Relaxed structures: P63/mmc CuS(0001) on P-3m1 ZrSe2(0001)

7 cells of CuS(0001) on 7 of ZrSe2(0001), with [5-1-40] along [5-4-10]; the film is strained by +1.1% and +1.1% in the plane and −0.4% along its normal. The learned potential PET-MAD placed the film on the substrate, for up to three pairs of terminations. DFT then relaxed up to 6 Å on each side of the interface, with the rest of the substrate held and the rest of the film rigid, and the same atoms of each slab alone.

The interface (42 Cu, 42 S, 56 Se and 28 Zr atoms), relaxed in r2SCAN+rVV10:
168
Lattice="-1.898 9.862 0 -7.5918 -6.5747 0 0 0 51.2" pbc="T T F"
Se -7.59 -2.192 6.681
Se -3.795 -2.192 6.681
Se -5.692 1.095 6.681
Se -1.897 1.095 6.681
Se -7.59 4.383 6.681
Se -3.795 4.383 6.681
Se -1.897 7.67 6.681
Zr -5.699 -3.296 8.243
Zr -7.597 -0.009 8.243
Zr -3.801 -0.009 8.243
Zr -5.699 3.279 8.243
Zr -1.903 3.279 8.243
Zr -3.801 6.566 8.243
Zr -1.903 9.853 8.243
Se -7.593 -4.382 9.801
Se -5.695 -1.094 9.801
Se -1.899 -1.095 9.801
Se -7.593 2.193 9.801
Se -3.797 2.193 9.801
Se -5.695 5.48 9.801
Se -1.899 5.48 9.801
Se -7.592 -2.192 12.819
Se -3.796 -2.192 12.819
Se -5.694 1.096 12.819
Se -1.898 1.096 12.819
Se -7.592 4.383 12.819
Se -3.796 4.383 12.819
Se -1.898 7.67 12.819
Zr -5.694 -3.287 14.387
Zr -7.592 0 14.387
Zr -3.796 0 14.387
Zr 0 0 14.387
Zr -5.694 3.287 14.387
Zr -1.898 3.287 14.387
Zr -3.796 6.575 14.387
Se -7.592 -4.383 15.954
Se -5.694 -1.096 15.954
Se -1.898 -1.096 15.954
Se -7.592 2.192 15.954
Se -3.796 2.192 15.954
Se -5.694 5.479 15.954
Se -1.898 5.479 15.954
Se -7.592 -2.192 19.012
Se -3.796 -2.192 19.012
Se -5.694 1.096 19.012
Se -1.898 1.096 19.012
Se -7.592 4.383 19.012
Se -3.796 4.383 19.012
Se -1.898 7.67 19.012
Zr -5.694 -3.287 20.579
Zr -7.592 0 20.579
Zr -3.796 0 20.579
Zr 0 0 20.579
Zr -5.694 3.287 20.579
Zr -1.898 3.287 20.579
Zr -3.796 6.575 20.579
Se -7.592 -4.383 22.147
Se -5.694 -1.096 22.147
Se -1.898 -1.096 22.147
Se -7.592 2.192 22.147
Se -3.796 2.192 22.147
Se -5.694 5.479 22.147
Se -1.898 5.479 22.147
Se -7.593 -2.179 25.145
Se -3.798 -2.179 25.149
Se -5.69 1.111 25.141
Se -1.904 1.104 25.16
Se -7.596 4.376 25.161
Se -3.797 4.392 25.156
Se -1.908 7.689 25.156
Zr -5.696 -3.283 26.688
Zr -7.583 0.006 26.689
Zr -3.811 0.004 26.707
Zr -0.007 -0.003 26.724
Zr -5.697 3.277 26.708
Zr -1.897 3.287 26.699
Zr -3.8 6.578 26.694
Se -7.576 -4.376 28.269
Se -5.708 -1.105 28.299
Se -1.955 -1.099 28.32
Se -7.593 2.176 28.298
Se -3.761 2.206 28.323
Se -5.683 5.454 28.301
Se -1.898 5.511 28.305
Cu -2.977 -1.26 30.747
Cu -5.51 4.896 30.717
Cu -1.983 6.193 30.72
Cu -2.586 2.485 30.77
Cu -6.575 -2.661 30.93
Cu -6.051 1.098 30.99
Cu -9.02 3.443 30.965
S -7.984 -4.38 31.31
S -4.4 -2.937 31.306
S -7.42 -0.632 31.316
S -3.877 0.728 31.309
S -6.837 3.163 31.321
S -3.372 4.518 31.302
S -2.734 8.241 31.323
S -7.98 -4.381 33.443
S -4.417 -2.947 33.428
S -7.426 -0.624 33.439
S -3.873 0.744 33.432
S -6.84 3.172 33.446
S -3.362 4.527 33.423
S -2.757 8.263 33.443
Cu -5.797 -4.653 34.114
Cu -5.266 -0.935 34.128
Cu -1.705 0.436 34.116
Cu -8.181 1.435 34.127
Cu -4.683 2.79 34.12
Cu -1.206 4.234 34.12
Cu -4.156 6.568 34.113
S -5.72 -4.694 36.433
Cu -6.533 -2.658 36.432
Cu -3.009 -1.25 36.432
S -5.177 -0.937 36.433
S -1.653 0.472 36.433
Cu -5.991 1.098 36.432
S -8.16 1.411 36.433
Cu -2.466 2.507 36.432
S -4.635 2.82 36.433
Cu -8.974 3.447 36.432
S -1.11 4.229 36.433
Cu -5.449 4.855 36.432
Cu -1.924 6.264 36.432
S -4.093 6.577 36.433
Cu -5.718 -4.69 38.751
Cu -5.176 -0.933 38.751
Cu -1.651 0.475 38.751
Cu -8.158 1.415 38.751
Cu -4.633 2.824 38.751
Cu -1.109 4.232 38.751
Cu -4.091 6.581 38.751
S -7.887 -4.378 39.431
S -4.362 -2.969 39.431
S -7.345 -0.621 39.431
S -3.82 0.788 39.431
S -6.803 3.136 39.431
S -3.278 4.545 39.431
S -2.736 8.302 39.431
S -7.89 -4.388 41.531
S -4.365 -2.979 41.531
S -7.348 -0.631 41.531
S -3.823 0.778 41.531
S -6.805 3.126 41.531
S -3.281 4.535 41.531
S -2.738 8.292 41.531
Cu -6.532 -2.665 42.255
Cu -3.008 -1.256 42.255
Cu -5.99 1.092 42.255
Cu -2.465 2.501 42.255
Cu -8.973 3.44 42.255
Cu -5.448 4.849 42.255
Cu -1.923 6.258 42.255
Cu -5.727 -4.701 44.531
S -6.54 -2.667 44.527
S -3.016 -1.258 44.527
Cu -5.185 -0.944 44.531
Cu -1.66 0.465 44.531
S -5.998 1.09 44.527
Cu -8.168 1.404 44.531
S -2.473 2.499 44.527
Cu -4.643 2.813 44.531
S -8.981 3.439 44.527
Cu -1.118 4.222 44.531
S -5.456 4.847 44.527
S -1.931 6.256 44.527
Cu -4.101 6.57 44.531

The strained slab of P63/mmc CuS(0001) alone (42 Cu and 42 S atoms), relaxed in r2SCAN+rVV10:
84
Lattice="-1.898 9.862 0 -7.5918 -6.5747 0 0 0 26.88" pbc="T T F"
Cu -6.575 -2.652 6.706
Cu -3.05 -1.243 6.706
Cu -6.032 1.105 6.706
Cu -2.507 2.514 6.706
Cu -9.014 3.453 6.705
Cu -5.49 4.862 6.705
Cu -1.965 6.271 6.706
S -7.931 -4.373 6.89
S -4.407 -2.964 6.89
S -7.389 -0.616 6.89
S -3.864 0.793 6.89
S -6.846 3.142 6.889
S -3.322 4.55 6.89
S -2.78 8.307 6.889
S -7.94 -4.364 9.062
S -4.415 -2.955 9.061
S -7.397 -0.607 9.062
S -3.873 0.802 9.062
S -6.855 3.15 9.061
S -3.33 4.559 9.061
S -2.788 8.316 9.062
Cu -5.767 -4.673 9.769
Cu -5.225 -0.917 9.769
Cu -1.7 0.492 9.769
Cu -8.207 1.433 9.769
Cu -4.682 2.84 9.769
Cu -1.158 4.249 9.769
Cu -4.14 6.597 9.769
S -5.719 -4.701 12.058
Cu -6.533 -2.666 12.058
Cu -3.008 -1.257 12.058
S -5.177 -0.944 12.058
S -1.652 0.465 12.058
Cu -5.991 1.091 12.058
S -8.16 1.404 12.058
Cu -2.466 2.5 12.058
S -4.635 2.813 12.058
Cu -8.973 3.439 12.058
S -1.11 4.222 12.058
Cu -5.449 4.848 12.058
Cu -1.924 6.257 12.058
S -4.093 6.57 12.058
Cu -5.718 -4.698 14.377
Cu -5.175 -0.941 14.377
Cu -1.651 0.468 14.377
Cu -8.158 1.407 14.377
Cu -4.633 2.816 14.377
Cu -1.108 4.225 14.377
Cu -4.091 6.573 14.377
S -7.887 -4.385 15.056
S -4.362 -2.976 15.056
S -7.345 -0.628 15.056
S -3.82 0.781 15.056
S -6.802 3.129 15.056
S -3.278 4.538 15.056
S -2.735 8.295 15.056
S -7.89 -4.395 17.156
S -4.365 -2.986 17.156
S -7.347 -0.638 17.156
S -3.823 0.771 17.156
S -6.805 3.119 17.156
S -3.28 4.528 17.156
S -2.738 8.285 17.156
Cu -6.532 -2.672 17.88
Cu -3.007 -1.263 17.88
Cu -5.99 1.085 17.88
Cu -2.465 2.494 17.88
Cu -8.972 3.433 17.88
Cu -5.448 4.842 17.88
Cu -1.923 6.251 17.88
Cu -5.727 -4.708 20.157
S -6.54 -2.674 20.152
S -3.015 -1.265 20.152
Cu -5.185 -0.951 20.157
Cu -1.66 0.458 20.157
S -5.998 1.083 20.152
Cu -8.167 1.397 20.157
S -2.473 2.492 20.152
Cu -4.643 2.806 20.157
S -8.98 3.431 20.152
Cu -1.118 4.215 20.157
S -5.456 4.84 20.152
S -1.931 6.249 20.152
Cu -4.1 6.563 20.157

The interface (42 Cu, 42 S, 56 Se and 28 Zr atoms), relaxed in r2SCAN+rVV10:
168
Lattice="-1.898 9.862 0 -7.5918 -6.5747 0 0 0 51.2" pbc="T T F"
Se -7.59 -2.192 6.531
Se -3.795 -2.192 6.531
Se -5.692 1.095 6.531
Se -1.897 1.095 6.531
Se -7.59 4.383 6.531
Se -3.795 4.383 6.531
Se -1.897 7.67 6.531
Zr -5.699 -3.296 8.094
Zr -7.597 -0.009 8.094
Zr -3.801 -0.009 8.094
Zr -5.699 3.279 8.094
Zr -1.903 3.279 8.094
Zr -3.801 6.566 8.094
Zr -1.903 9.853 8.094
Se -7.593 -4.382 9.651
Se -5.695 -1.094 9.651
Se -1.899 -1.095 9.651
Se -7.593 2.193 9.651
Se -3.797 2.193 9.651
Se -5.695 5.48 9.651
Se -1.899 5.48 9.651
Se -7.592 -2.192 12.67
Se -3.796 -2.192 12.67
Se -5.694 1.096 12.67
Se -1.898 1.096 12.67
Se -7.592 4.383 12.67
Se -3.796 4.383 12.67
Se -1.898 7.67 12.67
Zr -5.694 -3.287 14.237
Zr -7.592 0 14.237
Zr -3.796 0 14.237
Zr 0 0 14.237
Zr -5.694 3.287 14.237
Zr -1.898 3.287 14.237
Zr -3.796 6.575 14.237
Se -7.592 -4.383 15.805
Se -5.694 -1.096 15.805
Se -1.898 -1.096 15.805
Se -7.592 2.192 15.805
Se -3.796 2.192 15.805
Se -5.694 5.479 15.805
Se -1.898 5.479 15.805
Se -7.592 -2.192 18.862
Se -3.796 -2.192 18.862
Se -5.694 1.096 18.862
Se -1.898 1.096 18.862
Se -7.592 4.383 18.862
Se -3.796 4.383 18.862
Se -1.898 7.67 18.862
Zr -5.694 -3.287 20.43
Zr -7.592 0 20.43
Zr -3.796 0 20.43
Zr 0 0 20.43
Zr -5.694 3.287 20.43
Zr -1.898 3.287 20.43
Zr -3.796 6.575 20.43
Se -7.592 -4.383 21.997
Se -5.694 -1.096 21.997
Se -1.898 -1.096 21.997
Se -7.592 2.192 21.997
Se -3.796 2.192 21.997
Se -5.694 5.479 21.997
Se -1.898 5.479 21.997
Se -7.603 -2.21 24.991
Se -3.833 -2.203 24.992
Se -5.72 1.091 24.985
Se -1.918 1.083 24.985
Se -7.607 4.391 24.992
Se -3.815 4.38 24.986
Se -1.92 7.662 24.973
Zr -7.619 -0.01 26.536
Zr -3.814 -0.011 26.546
Zr -0.018 -0.015 26.535
Zr -5.719 3.276 26.547
Zr -1.92 3.283 26.547
Zr -3.814 6.571 26.538
Zr -5.716 -3.295 26.58
Se -7.604 -4.423 28.132
Se -5.744 -1.096 28.132
Se -1.926 -1.109 28.102
Se -7.612 2.19 28.105
Se -3.814 2.185 28.076
Se -5.695 5.494 28.138
Se -1.911 5.468 28.106
Cu -5.562 6.136 30.816
Cu -7.167 -5.001 30.866
Cu -6.518 -1.33 30.89
Cu -3.041 0.09 31.172
Cu -6.078 2.425 31.153
Cu -2.547 3.881 31.171
Cu -1.985 7.602 31.187
S -7.966 -2.968 31.277
S -4.362 -1.667 31.276
S -0.859 -0.195 31.277
S -7.409 0.665 31.271
S -3.895 2.124 31.325
S -6.932 4.442 31.276
S -3.402 5.91 31.275
Cu -7.95 -3.034 33.534
Cu -4.425 -1.641 33.532
Cu -0.899 -0.222 33.533
Cu -7.412 0.706 33.529
Cu -6.874 4.469 33.533
Cu -3.349 5.885 33.528
Cu -3.889 2.124 33.573
S -5.794 -3.357 34.258
S -2.267 -1.942 34.265
S -5.25 0.394 34.265
S -1.723 1.814 34.265
S -8.234 2.744 34.264
S -4.718 4.163 34.265
S -1.193 5.569 34.265
S -5.782 -3.367 36.363
S -5.239 0.39 36.363
S -1.715 1.799 36.363
S -8.222 2.738 36.363
S -4.697 4.147 36.363
S -1.172 5.556 36.363
S -4.155 7.904 36.363
Cu -7.138 -5.089 37.042
Cu -6.596 -1.332 37.042
Cu -3.071 0.077 37.042
Cu -6.053 2.425 37.042
Cu -2.529 3.834 37.042
Cu -5.511 6.182 37.042
Cu -1.987 7.591 37.042
S -7.14 -5.087 39.361
Cu -7.954 -3.051 39.362
Cu -4.429 -1.642 39.362
S -6.598 -1.33 39.361
Cu -0.904 -0.234 39.362
S -3.073 0.079 39.361
Cu -7.412 0.706 39.362
Cu -3.887 2.114 39.362
S -6.056 2.427 39.361
S -2.531 3.836 39.361
Cu -6.869 4.463 39.362
Cu -3.345 5.871 39.362
S -5.513 6.184 39.361
S -1.989 7.593 39.361
Cu -7.147 -5.108 41.667
Cu -6.605 -1.351 41.667
Cu -3.08 0.058 41.667
Cu -6.062 2.406 41.667
Cu -2.538 3.815 41.667
Cu -5.52 6.163 41.667
Cu -1.995 7.572 41.667
S -5.792 -3.384 42.338
S -5.249 0.372 42.338
S -1.724 1.781 42.338
S -8.232 2.721 42.338
S -4.707 4.129 42.338
S -1.182 5.538 42.338
S -4.165 7.886 42.338
S -5.779 -3.391 44.524
S -5.236 0.366 44.524
S -1.712 1.775 44.524
S -8.219 2.714 44.524
S -4.694 4.123 44.524
S -1.169 5.532 44.524
S -4.152 7.88 44.524
Cu -7.948 -3.079 44.696
Cu -4.423 -1.67 44.696
Cu -0.899 -0.261 44.696
Cu -7.406 0.678 44.696
Cu -3.881 2.087 44.696
Cu -6.864 4.435 44.696
Cu -3.339 5.844 44.696

The strained slab of P63/mmc CuS(0001) alone (42 Cu and 42 S atoms), relaxed in r2SCAN+rVV10:
84
Lattice="-1.898 9.862 0 -7.5918 -6.5747 0 0 0 26.88" pbc="T T F"
Cu -7.138 -5.077 6.731
S -7.956 -3.044 6.7
S -4.431 -1.635 6.7
Cu -6.596 -1.32 6.731
S -0.907 -0.226 6.7
Cu -3.072 0.089 6.73
S -7.414 0.713 6.7
S -3.889 2.122 6.7
Cu -6.054 2.437 6.73
Cu -2.529 3.846 6.73
S -6.872 4.47 6.7
S -3.347 5.879 6.7
Cu -5.512 6.194 6.731
Cu -1.987 7.603 6.73
Cu -7.955 -3.037 8.973
Cu -4.43 -1.629 8.973
Cu -0.905 -0.22 8.974
Cu -7.413 0.719 8.973
Cu -3.888 2.128 8.974
Cu -6.87 4.477 8.973
Cu -3.346 5.885 8.973
S -5.798 -3.348 9.728
S -2.273 -1.939 9.728
S -5.256 0.409 9.728
S -1.731 1.818 9.728
S -8.238 2.757 9.728
S -4.714 4.166 9.728
S -1.189 5.575 9.728
S -5.786 -3.349 11.823
S -2.261 -1.94 11.823
S -5.244 0.409 11.823
S -1.719 1.817 11.823
S -8.226 2.757 11.823
S -4.701 4.165 11.823
S -1.177 5.574 11.823
Cu -7.142 -5.07 12.502
Cu -6.6 -1.313 12.502
Cu -3.075 0.096 12.502
Cu -6.058 2.444 12.502
Cu -2.533 3.852 12.502
Cu -5.515 6.201 12.502
Cu -1.991 7.609 12.502
S -7.144 -5.068 14.822
Cu -7.958 -3.033 14.822
Cu -4.433 -1.624 14.822
S -6.602 -1.311 14.822
Cu -0.909 -0.215 14.822
S -3.077 0.098 14.822
Cu -7.416 0.724 14.822
Cu -3.891 2.133 14.822
S -6.06 2.446 14.822
S -2.535 3.855 14.822
Cu -6.873 4.481 14.822
Cu -3.349 5.89 14.822
S -5.518 6.203 14.822
S -1.993 7.612 14.822
Cu -7.151 -5.089 17.127
Cu -6.609 -1.332 17.127
Cu -3.084 0.077 17.127
Cu -6.067 2.425 17.127
Cu -2.542 3.833 17.127
Cu -5.524 6.182 17.127
Cu -2 7.59 17.127
S -5.796 -3.366 17.798
S -2.271 -1.957 17.798
S -5.253 0.391 17.798
S -1.729 1.8 17.798
S -8.236 2.739 17.798
S -4.711 4.148 17.798
S -1.186 5.557 17.798
S -5.783 -3.373 19.984
S -5.241 0.384 19.984
S -1.716 1.793 19.984
S -8.223 2.732 19.984
S -4.698 4.141 19.984
S -1.174 5.55 19.984
S -4.156 7.898 19.984
Cu -7.952 -3.061 20.156
Cu -4.428 -1.652 20.156
Cu -0.903 -0.243 20.156
Cu -7.41 0.696 20.156
Cu -3.885 2.105 20.156
Cu -6.868 4.453 20.156
Cu -3.343 5.862 20.156
